Relaxed structures: C2/c Cu6Sn5(100) on Fm-3m SrCl2(110)

1 cell of Cu6Sn5(100) on 2 of SrCl2(110), with [010] along [001]; the film is strained by +0.2% and −3.8% in the plane and +1.8% along its normal. The learned potential PET-MAD placed the film on the substrate, for up to three pairs of terminations. DFT then relaxed up to 6 Å on each side of the interface, with the rest of the substrate held and the rest of the film rigid, and the same atoms of each slab alone.

The interface (32 Cl, 36 Cu, 30 Sn and 16 Sr atoms), relaxed in r2SCAN+rVV10:
114
Lattice="0 6.9622 0 -9.846 0 0 0 0 50.4" pbc="T T F"
Cl -4.925 1.791 7.596
Cl -0.002 1.791 7.596
Cl -4.925 5.178 7.601
Cl -0.003 5.178 7.601
Sr -7.389 3.483 7.91
Sr -2.466 3.483 7.91
Sr -4.922 0.003 10.02
Sr 0.001 0.003 10.02
Cl -7.384 1.719 10.175
Cl -2.461 1.719 10.175
Cl -7.383 5.247 10.177
Cl -2.46 5.247 10.177
Cl -4.923 1.74 12.6
Cl 0 1.74 12.6
Sr -7.385 3.481 12.6
Sr -2.462 3.481 12.6
Cl -4.923 5.222 12.6
Cl 0 5.222 12.6
Sr -4.923 0 15.062
Sr 0 0 15.062
Cl -7.385 1.74 15.062
Cl -2.462 1.74 15.062
Cl -7.385 5.222 15.062
Cl -2.462 5.222 15.062
Cl -4.923 1.74 17.523
Cl 0 1.74 17.523
Sr -7.385 3.481 17.523
Sr -2.462 3.481 17.523
Cl -4.923 5.222 17.523
Cl 0 5.222 17.523
Sr -4.923 0 19.985
Sr 0 0 19.985
Cl -7.385 1.74 19.985
Cl -2.462 1.74 19.985
Cl -7.385 5.222 19.985
Cl -2.462 5.222 19.985
Cl -0.008 5.116 22.326
Cl -4.899 5.175 22.407
Cl -9.824 1.704 22.456
Cl -4.933 1.683 22.473
Sr -7.35 3.466 22.458
Sr -2.482 3.478 22.459
Cl -7.38 5.325 24.732
Sr -0.008 6.828 24.678
Cl -2.487 1.762 24.935
Cl -2.429 5.244 24.852
Sr -4.895 6.881 24.866
Cl -7.305 1.789 25.052
Cu -2.687 2.165 27.282
Cu -7.516 2.574 27.293
Sn -4.961 3.577 27.4
Sn -0.053 1.382 27.629
Sn -8.104 4.984 28.13
Sn -3.192 6.705 28.186
Cu -5.651 5.85 28.543
Cu -0.697 5.935 28.55
Sn -1.53 3.502 29.244
Sn -6.394 1.309 29.261
Cu -3.809 2.192 29.538
Cu -8.671 2.611 29.599
Cu -4.505 0.044 30.642
Sn -9.475 0.334 30.599
Sn -4.586 4.453 30.557
Cu -9.454 4.739 30.627
Cu -2.124 5.839 30.602
Cu -7.052 5.904 30.592
Sn -2.522 1.311 31.759
Cu -5.164 2.21 31.759
Cu -0.237 2.579 31.771
Sn -7.444 3.499 31.78
Cu -3.441 5.846 32.718
Cu -8.37 5.899 32.712
Sn -1.001 4.828 32.934
Sn -5.931 6.922 32.932
Sn -8.846 1.342 33.766
Sn -3.93 3.437 33.764
Cu -6.409 2.369 33.984
Cu -1.488 2.414 33.981
Sn -2.41 0.007 34.92
Sn -7.321 4.778 34.914
Cu -4.712 5.698 34.97
Cu -9.629 6.043 34.97
Sn -5.334 0.998 36.107
Cu -0.414 1.248 36.102
Cu -7.799 2.392 36.103
Cu -2.874 2.392 36.103
Cu -5.336 3.534 36.107
Sn -0.421 3.784 36.102
Cu -5.97 5.698 37.237
Cu -1.04 6.046 37.24
Sn -8.275 0.008 37.296
Sn -3.342 4.773 37.295
Cu -9.174 2.377 38.206
Cu -4.248 2.408 38.209
Sn -1.841 1.331 38.449
Sn -6.763 3.451 38.45
Sn -4.717 0.005 39.213
Sn -9.641 4.777 39.216
Cu -7.195 5.86 39.478
Cu -2.269 5.882 39.481
Cu -5.549 2.273 40.396
Cu -0.629 2.507 40.395
Sn -8.222 1.226 40.502
Sn -3.298 3.556 40.509
Cu -6.069 0.088 41.514
Cu -1.147 4.696 41.522
Cu -8.648 5.707 41.536
Cu -3.724 6.037 41.535
Sn -1.242 0.228 41.765
Sn -6.163 4.557 41.762
Cu -6.868 2.227 42.532
Cu -1.943 2.561 42.542
Sn -4.289 1.482 42.847
Sn -9.216 3.297 42.852

The slab of Fm-3m SrCl2(110) alone (32 Cl and 16 Sr atoms), relaxed in r2SCAN+rVV10:
48
Lattice="0 6.9622 0 -9.846 0 0 0 0 30.72" pbc="T T F"
Cl -4.925 1.791 6.664
Cl -0.002 1.791 6.664
Cl -4.925 5.178 6.668
Cl -0.003 5.178 6.668
Sr -7.389 3.483 6.978
Sr -2.466 3.483 6.978
Sr -4.922 0.003 9.088
Sr 0.001 0.003 9.088
Cl -7.384 1.719 9.242
Cl -2.461 1.719 9.242
Cl -7.383 5.247 9.245
Cl -2.46 5.247 9.245
Cl -4.923 1.74 11.668
Cl 0 1.74 11.668
Sr -7.385 3.481 11.668
Sr -2.462 3.481 11.668
Cl -4.923 5.222 11.668
Cl 0 5.222 11.668
Sr -4.923 0 14.129
Sr 0 0 14.129
Cl -7.385 1.74 14.129
Cl -2.462 1.74 14.129
Cl -7.385 5.222 14.129
Cl -2.462 5.222 14.129
Cl -4.923 1.74 16.591
Cl 0 1.74 16.591
Sr -7.385 3.481 16.591
Sr -2.462 3.481 16.591
Cl -4.923 5.222 16.591
Cl 0 5.222 16.591
Sr -4.923 0 19.052
Sr 0 0 19.052
Cl -7.385 1.74 19.052
Cl -2.462 1.74 19.052
Cl -7.385 5.222 19.052
Cl -2.462 5.222 19.052
Cl -4.923 1.756 21.479
Cl 0 1.772 21.474
Cl -9.844 5.208 21.48
Cl -4.923 5.191 21.473
Sr -7.384 3.481 21.641
Sr -2.461 3.48 21.644
Sr -0.004 0.02 23.748
Sr -4.927 6.941 23.745
Cl -2.467 1.686 24.05
Cl -7.376 1.698 24.056
Cl -7.39 5.277 24.05
Cl -2.451 5.268 24.051

The strained slab of C2/c Cu6Sn5(100) alone (36 Cu and 30 Sn atoms), relaxed in r2SCAN+rVV10:
66
Lattice="0 6.9622 0 -9.846 0 0 0 0 28.8" pbc="T T F"
Sn -9.425 1.571 6.621
Sn -4.502 3.228 6.624
Cu -2.201 1.7 7.015
Cu -7.125 3.1 7.014
Sn -8.452 5.263 7.306
Sn -3.53 6.5 7.306
Cu -5.869 5.405 7.684
Cu -0.947 6.358 7.683
Sn -6.401 1.115 8.446
Sn -1.479 3.687 8.443
Cu -3.741 2.071 8.931
Cu -8.667 2.73 8.93
Sn -9.492 0.416 9.795
Sn -4.568 4.387 9.797
Cu -7.102 5.891 9.837
Cu -2.179 5.872 9.839
Cu -9.48 4.831 9.954
Cu -4.555 6.933 9.958
Sn -2.49 1.285 11.103
Cu -5.127 2.184 11.072
Cu -0.201 2.616 11.076
Sn -7.415 3.517 11.102
Cu -8.36 5.909 12.015
Cu -3.431 5.856 12.021
Sn -0.991 4.838 12.237
Sn -5.921 6.931 12.236
Sn -8.836 1.351 13.07
Sn -3.921 3.446 13.068
Cu -6.399 2.379 13.287
Cu -1.478 2.424 13.285
Sn -2.4 0.017 14.223
Sn -7.312 4.788 14.217
Cu -4.702 5.708 14.273
Cu -9.619 6.053 14.273
Sn -5.324 1.008 15.41
Cu -0.404 1.258 15.405
Cu -7.789 2.401 15.407
Cu -2.864 2.402 15.407
Cu -5.326 3.543 15.41
Sn -0.411 3.794 15.405
Cu -5.961 5.708 16.541
Cu -1.031 6.056 16.544
Sn -8.265 0.018 16.6
Sn -3.333 4.783 16.598
Cu -9.164 2.387 17.509
Cu -4.239 2.418 17.512
Sn -1.831 1.34 17.752
Sn -6.754 3.461 17.753
Sn -4.708 0.014 18.516
Sn -9.632 4.787 18.52
Cu -7.185 5.87 18.781
Cu -2.259 5.892 18.784
Cu -5.539 2.283 19.699
Cu -0.62 2.517 19.698
Sn -8.212 1.236 19.806
Sn -3.288 3.566 19.812
Cu -6.06 0.098 20.817
Cu -1.138 4.706 20.825
Cu -8.638 5.716 20.84
Cu -3.714 6.046 20.838
Sn -1.232 0.238 21.068
Sn -6.154 4.567 21.066
Cu -6.858 2.236 21.836
Cu -1.934 2.571 21.846
Sn -4.279 1.492 22.151
Sn -9.206 3.307 22.155

The interface (32 Cl, 36 Cu, 30 Sn and 16 Sr atoms), relaxed in r2SCAN+rVV10:
114
Lattice="0 6.9622 0 -9.846 0 0 0 0 50.4" pbc="T T F"
Cl -4.925 1.791 7.63
Cl -0.002 1.791 7.63
Cl -4.925 5.178 7.634
Cl -0.003 5.178 7.634
Sr -7.389 3.483 7.944
Sr -2.466 3.483 7.944
Sr -4.922 0.003 10.054
Sr 0.001 0.003 10.054
Cl -7.384 1.719 10.208
Cl -2.461 1.719 10.208
Cl -7.383 5.247 10.211
Cl -2.46 5.247 10.211
Cl -4.923 1.74 12.634
Cl 0 1.74 12.634
Sr -7.385 3.481 12.634
Sr -2.462 3.481 12.634
Cl -4.923 5.222 12.634
Cl 0 5.222 12.634
Sr -4.923 0 15.095
Sr 0 0 15.095
Cl -7.385 1.74 15.095
Cl -2.462 1.74 15.095
Cl -7.385 5.222 15.095
Cl -2.462 5.222 15.095
Cl -4.923 1.74 17.557
Cl 0 1.74 17.557
Sr -7.385 3.481 17.557
Sr -2.462 3.481 17.557
Cl -4.923 5.222 17.557
Cl 0 5.222 17.557
Sr -4.923 0 20.018
Sr 0 0 20.018
Cl -7.385 1.74 20.018
Cl -2.462 1.74 20.018
Cl -7.385 5.222 20.018
Cl -2.462 5.222 20.018
Cl -4.898 5.147 22.43
Cl -0.055 5.099 22.354
Cl -4.955 1.659 22.466
Sr -2.496 3.436 22.471
Sr -7.351 3.498 22.513
Cl -9.778 1.688 22.566
Cl -7.467 5.56 24.647
Sr -0.193 6.795 24.748
Cl -2.489 5.179 24.863
Sr -4.909 6.87 24.875
Cl -2.58 1.739 24.973
Cl -6.906 2.103 25.259
Sn -4.74 3.884 27.262
Sn -9.777 1.935 27.356
Cu -2.56 2.438 27.361
Cu -7.342 2.855 27.445
Sn -8.221 5.3 28.103
Sn -3.3 0.054 28.275
Cu -0.655 6.491 28.437
Cu -5.663 5.99 28.46
Sn -1.4 4.099 29.14
Sn -6.292 1.308 29.37
Cu -3.833 2.616 29.517
Cu -6.341 3.845 29.531
Cu -1.46 1.568 29.6
Cu -8.708 2.796 29.579
Cu -6.972 6.027 30.635
Cu -2.015 6.276 30.63
Sn -9.241 0.353 30.689
Sn -4.314 5.031 30.672
Cu -5.253 2.643 31.606
Cu -0.342 2.759 31.597
Sn -7.726 3.761 31.844
Sn -2.795 1.633 31.861
Sn -5.709 0.257 32.632
Sn -0.778 5.125 32.634
Cu -3.266 6.197 32.849
Cu -8.187 6.152 32.852
Sn -9.1 1.599 33.782
Cu -6.49 2.519 33.838
Cu -1.561 2.864 33.837
Sn -4.188 3.79 33.788
Cu -7.114 0.354 34.974
Sn -2.199 0.605 34.97
Sn -7.112 4.781 34.974
Cu -2.192 5.031 34.969
Cu -9.577 6.175 34.971
Cu -4.652 6.175 34.971
Cu -7.749 2.519 36.105
Cu -2.819 2.867 36.108
Sn -5.121 1.594 36.162
Sn -0.207 3.791 36.164
Cu -6.039 6.148 37.095
Cu -1.122 6.201 37.09
Sn -8.529 0.261 37.31
Sn -3.599 5.13 37.311
Sn -1.578 1.632 38.113
Sn -6.501 3.756 38.112
Cu -8.968 2.639 38.332
Cu -4.043 2.75 38.333
Sn -5.037 0.366 39.294
Sn -0.112 5.023 39.29
Cu -7.308 6.038 39.339
Cu -2.381 6.309 39.342
Cu -7.891 3.801 40.35
Cu -2.967 1.585 40.353
Cu -0.526 2.572 40.394
Cu -5.45 2.814 40.391
Sn -8.008 1.249 40.735
Sn -3.086 4.138 40.733
Cu -8.659 5.822 41.526
Cu -3.735 6.527 41.526
Sn -1.084 0.085 41.816
Sn -6.01 5.304 41.809
Cu -1.897 2.527 42.459
Cu -6.821 2.864 42.454
Sn -4.426 1.878 42.783
Sn -9.35 3.522 42.785

The strained slab of C2/c Cu6Sn5(100) alone (36 Cu and 30 Sn atoms), relaxed in r2SCAN+rVV10:
66
Lattice="0 6.9622 0 -9.846 0 0 0 0 28.8" pbc="T T F"
Sn -0.001 1.926 6.537
Sn -4.924 3.448 6.539
Cu -2.539 2.496 6.901
Cu -7.463 2.878 6.9
Sn -3.333 0.082 7.484
Sn -8.256 5.291 7.482
Cu -5.595 5.802 7.856
Cu -0.674 6.533 7.855
Sn -6.311 1.245 8.575
Sn -1.386 4.127 8.576
Cu -1.462 1.581 9.031
Cu -3.898 2.56 8.974
Cu -8.819 2.809 8.973
Cu -6.384 3.79 9.031
Cu -6.974 6.044 10.019
Cu -2.049 6.29 10.022
Sn -9.237 0.368 10.084
Sn -4.313 5.002 10.085
Cu -5.29 2.623 11.04
Cu -0.368 2.751 11.036
Sn -2.831 1.624 11.279
Sn -7.754 3.751 11.277
Sn -5.734 0.252 12.059
Sn -0.803 5.119 12.061
Cu -8.212 6.146 12.279
Cu -3.291 6.192 12.276
Sn -9.125 1.593 13.209
Sn -4.213 3.785 13.215
Cu -6.515 2.513 13.265
Cu -1.586 2.858 13.265
Cu -7.139 0.349 14.402
Sn -2.224 0.599 14.397
Sn -7.137 4.775 14.402
Cu -2.217 5.025 14.397
Cu -9.602 6.169 14.399
Cu -4.678 6.169 14.398
Cu -7.774 2.513 15.532
Cu -2.844 2.861 15.535
Sn -5.146 1.588 15.59
Sn -0.232 3.785 15.591
Cu -6.064 6.142 16.523
Cu -1.147 6.196 16.517
Sn -8.554 0.256 16.738
Sn -3.624 5.124 16.739
Sn -1.603 1.626 17.541
Sn -6.526 3.75 17.54
Cu -8.993 2.634 17.759
Cu -4.068 2.744 17.76
Sn -5.062 0.361 18.722
Sn -0.137 5.018 18.717
Cu -7.333 6.032 18.767
Cu -2.406 6.304 18.769
Cu -2.992 1.579 19.78
Cu -0.551 2.567 19.822
Cu -5.475 2.809 19.819
Cu -7.916 3.796 19.777
Sn -8.033 1.243 20.162
Sn -3.111 4.132 20.161
Cu -8.684 5.817 20.953
Cu -3.76 6.522 20.953
Sn -1.109 0.079 21.244
Sn -6.035 5.298 21.237
Cu -1.922 2.522 21.886
Cu -6.846 2.858 21.882
Sn -4.451 1.872 22.21
Sn -9.375 3.517 22.213

The interface (32 Cl, 36 Cu, 30 Sn and 16 Sr atoms), relaxed in r2SCAN+rVV10:
114
Lattice="0 6.9622 0 -9.846 0 0 0 0 48" pbc="T T F"
Cl -4.925 1.791 6.513
Cl -0.002 1.791 6.513
Cl -4.925 5.178 6.518
Cl -0.003 5.178 6.518
Sr -7.389 3.483 6.827
Sr -2.466 3.483 6.827
Sr -4.922 0.003 8.937
Sr 0.001 0.003 8.937
Cl -7.384 1.719 9.091
Cl -2.461 1.719 9.091
Cl -7.383 5.247 9.094
Cl -2.46 5.247 9.094
Cl -4.923 1.74 11.517
Cl 0 1.74 11.517
Sr -7.385 3.481 11.517
Sr -2.462 3.481 11.517
Cl -4.923 5.222 11.517
Cl 0 5.222 11.517
Sr -4.923 0 13.979
Sr 0 0 13.979
Cl -7.385 1.74 13.979
Cl -2.462 1.74 13.979
Cl -7.385 5.222 13.979
Cl -2.462 5.222 13.979
Cl -4.923 1.74 16.44
Cl 0 1.74 16.44
Sr -7.385 3.481 16.44
Sr -2.462 3.481 16.44
Cl -4.923 5.222 16.44
Cl 0 5.222 16.44
Sr -4.923 0 18.902
Sr 0 0 18.902
Cl -7.385 1.74 18.902
Cl -2.462 1.74 18.902
Cl -7.385 5.222 18.902
Cl -2.462 5.222 18.902
Cl -0.078 1.773 21.297
Cl -5.008 5.226 21.314
Cl -4.803 1.765 21.38
Sr -7.362 3.447 21.363
Sr -2.44 3.55 21.375
Cl -9.725 5.229 21.38
Cl -2.492 5.546 23.521
Cl -7.415 1.518 23.554
Sr -4.944 0.007 23.71
Sr -0.007 0.061 23.692
Cl -2.265 2.027 24.041
Cl -7.221 5.036 24.019
Sn -5.113 2.633 26.149
Cu -2.493 3.221 26.19
Cu -7.413 3.913 26.196
Sn -0.193 4.495 26.167
Sn -8.043 1.511 27.04
Sn -3.12 5.627 27.039
Cu -5.591 0.201 27.346
Cu -0.669 6.939 27.349
Cu -3.257 1.167 27.401
Cu -8.18 5.971 27.399
Sn -1.115 2.418 28.368
Cu -3.752 3.411 28.444
Cu -8.675 3.729 28.448
Sn -6.036 4.721 28.363
Cu -2.125 0.047 29.407
Cu -7.048 0.132 29.405
Sn -4.587 1.167 29.695
Sn -9.509 5.976 29.697
Sn -7.473 2.542 30.413
Sn -2.551 4.599 30.411
Cu -0.141 3.539 30.655
Cu -5.063 3.601 30.656
Cu -8.237 0.261 31.641
Sn -1.018 1.187 31.591
Sn -5.929 5.957 31.585
Cu -3.32 6.878 31.641
Sn -3.942 2.178 32.778
Cu -8.868 2.427 32.773
Cu -6.407 3.571 32.775
Cu -1.482 3.571 32.774
Cu -3.944 4.713 32.778
Sn -8.875 4.963 32.773
Cu -9.494 0.264 33.911
Cu -4.578 6.877 33.908
Sn -6.883 1.187 33.967
Sn -1.95 5.953 33.966
Cu -2.869 3.544 34.899
Cu -7.798 3.598 34.893
Sn -0.428 2.526 35.115
Sn -5.358 4.62 35.114
Sn -3.358 1.135 35.946
Sn -8.273 6.002 35.947
Cu -5.837 0.067 36.165
Cu -0.915 0.113 36.163
Sn -6.813 2.439 37.072
Cu -4.165 3.341 37.109
Cu -9.085 3.8 37.112
Sn -1.889 4.704 37.077
Cu -4.756 1.13 38.213
Cu -9.677 6.013 38.211
Cu -7.146 0.043 38.315
Cu -2.225 0.134 38.315
Sn -9.665 1.599 38.386
Sn -4.738 5.543 38.384
Cu -5.549 3.229 39.261
Cu -0.623 3.914 39.263
Sn -2.922 2.312 39.719
Sn -7.848 4.831 39.724
Cu -8.347 0.562 40.47
Cu -3.424 6.576 40.473
Sn -5.763 0.678 40.788
Sn -0.841 6.458 40.788
Cu -7.082 2.853 41.173
Cu -2.153 4.282 41.177
Sn -9.675 2.722 41.538
Sn -4.747 4.414 41.538

The strained slab of C2/c Cu6Sn5(100) alone (36 Cu and 30 Sn atoms), relaxed in r2SCAN+rVV10:
66
Lattice="0 6.9622 0 -9.846 0 0 0 0 28.8" pbc="T T F"
Sn -4.929 2.761 6.605
Sn -0.006 4.403 6.606
Cu -2.384 3.44 6.97
Cu -7.306 3.726 6.97
Sn -8.119 1.409 7.574
Sn -3.197 5.758 7.574
Cu -5.571 0.283 7.967
Cu -3.233 1.284 7.96
Cu -8.156 5.882 7.96
Cu -0.649 6.882 7.969
Sn -1.072 2.411 8.986
Sn -5.995 4.754 8.987
Cu -3.72 3.486 9.101
Cu -8.642 3.679 9.102
Cu -7.045 0.129 9.988
Cu -2.121 0.075 9.99
Sn -4.567 1.207 10.289
Sn -9.49 5.959 10.29
Sn -7.434 2.527 11.049
Sn -2.512 4.638 11.049
Cu -0.113 3.539 11.277
Cu -5.035 3.624 11.28
Sn -1.004 1.2 12.206
Sn -5.915 5.97 12.2
Cu -8.223 0.273 12.256
Cu -3.305 6.89 12.256
Sn -3.928 2.19 13.393
Cu -8.854 2.44 13.388
Cu -6.393 3.584 13.39
Cu -1.468 3.584 13.39
Cu -3.93 4.726 13.393
Sn -8.861 4.976 13.388
Cu -9.48 0.276 14.527
Cu -4.564 6.89 14.524
Sn -6.869 1.2 14.583
Sn -1.936 5.965 14.581
Cu -7.784 3.61 15.508
Cu -2.854 3.557 15.514
Sn -0.414 2.539 15.73
Sn -5.344 4.632 15.729
Sn -3.344 1.147 16.561
Sn -8.259 6.015 16.563
Cu -5.822 0.08 16.78
Cu -0.901 0.125 16.778
Sn -6.799 2.451 17.688
Cu -4.151 3.354 17.724
Cu -9.071 3.813 17.728
Sn -1.875 4.716 17.693
Cu -4.742 1.143 18.828
Cu -9.663 6.026 18.827
Cu -7.132 0.055 18.93
Cu -2.211 0.146 18.93
Sn -9.651 1.612 19.001
Sn -4.724 5.555 18.999
Cu -5.535 3.241 19.876
Cu -0.609 3.926 19.878
Sn -2.908 2.325 20.335
Sn -7.834 4.843 20.34
Cu -8.333 0.574 21.085
Cu -3.41 6.588 21.089
Sn -5.749 0.69 21.403
Sn -0.827 6.471 21.404
Cu -7.068 2.866 21.788
Cu -2.139 4.295 21.793
Sn -9.661 2.734 22.154
Sn -4.733 4.426 22.153
